Relaxed crystal structures

BiF3 (Fm-3m), relaxed in r2SCAN+rVV10:
{"group": "Fm-3m", "cell": {"a": 5.686}, "sites": [["Bi", "4a", 0, 0, 0], ["F", "4b", 0.5, 0.5, 0.5], ["F", "8c", 0.25, 0.25, 0.25]]}

Tl3BiF6 (R3), relaxed in r2SCAN+rVV10:
{"group": "R3", "cell": {"a": 6.784, "c": 14.784}, "sites": [["Bi", "3a", 0, 0, 0], ["Tl", "3a", 0, 0, 0.5031], ["Tl", "3a", 0, 0, 0.2524], ["Tl", "3a", 0, 0, 0.7456], ["F", "9b", 0.2877, 0.3693, 0.0416], ["F", "9b", 0.7863, 0.7523, 0.9001]]}

Tl2BiF5 (Amm2), relaxed in r2SCAN+rVV10:
{"group": "Amm2", "cell": {"a": 3.611, "b": 11.443, "c": 7.106}, "sites": [["Bi", "2a", 0, 0, 0], ["Tl", "4e", 0.5, 0.1786, 0.4761], ["F", "2b", 0.5, 0, 0.1983], ["F", "4e", 0.5, 0.1153, 0.8525], ["F", "4d", 0, 0.1752, 0.1515]]}

TlBiF4 (C2/m), relaxed in r2SCAN+rVV10:
{"group": "C2/m", "cell": {"a": 16.398, "b": 3.696, "c": 6.34, "beta": 89.28}, "sites": [["Bi", "4i", 0.194, 0, 0.746], ["Tl", "4i", 0.0559, 0.5, 0.2248], ["F", "4i", 0.2922, 0.5, 0.6357], ["F", "4i", 0.1932, 0.5, 0.9979], ["F", "4i", 0.1239, 0.5, 0.6138], ["F", "4i", 0.0741, 0, 0.9092]]}

Tl3BiF6 (P-6), relaxed in r2SCAN:
{"group": "P-6", "cell": {"a": 7.797, "c": 3.668}, "sites": [["Bi", "1a", 0, 0, 0], ["Tl", "3k", 0.511, 0.5286, 0.5], ["F", "3j", 0.1957, 0.8285, 0], ["F", "3k", 0.8774, 0.1086, 0.5]]}

TlBi2F7 (Cm), relaxed in r2SCAN:
{"group": "Cm", "cell": {"a": 15.665, "b": 3.703, "c": 6.133, "beta": 111.51}, "sites": [["Bi", "2a", 0.9321, 0, 0.6893], ["Bi", "2a", 0.062, 0.5, 0.3154], ["Tl", "2a", 0.7499, 0.5, -0.0454], ["F", "2a", 0.0447, 0.5, 0.6593], ["F", "2a", 0.9655, 0, 0.3173], ["F", "2a", 0.9358, 0.5, 0.953], ["F", "2a", 0.07, 0, 0.0479], ["F", "2a", 0.8608, 0.5, 0.4731], ["F", "2a", 0.1491, 0, 0.5108], ["F", "2a", 0.8008, 0, 0.7377]]}

Tl2BiF5 (C2), relaxed in r2SCAN:
{"group": "C2", "cell": {"a": 11.735, "b": 6.906, "c": 3.823, "beta": 99.71}, "sites": [["Tl", "4c", 0.1618, 0, 0.5898], ["Bi", "2a", 0, 0.4764, 0], ["F", "2a", 0, 0.1419, 0], ["F", "4c", 0.1164, 0.4136, 0.5611], ["F", "4c", 0.1299, 0.7193, 0.0714]]}

TlBiF4 (Immm), relaxed in r2SCAN+rVV10:
{"group": "Immm", "cell": {"a": 3.653, "b": 7.265, "c": 14.302}, "sites": [["Tl", "4g", 0, 0.2578, 0], ["Bi", "4i", 0, 0, 0.2548], ["F", "4i", 0, 0, 0.4109], ["F", "4j", 0.5, 0, 0.1416], ["F", "8l", 0, 0.3099, 0.1917]]}
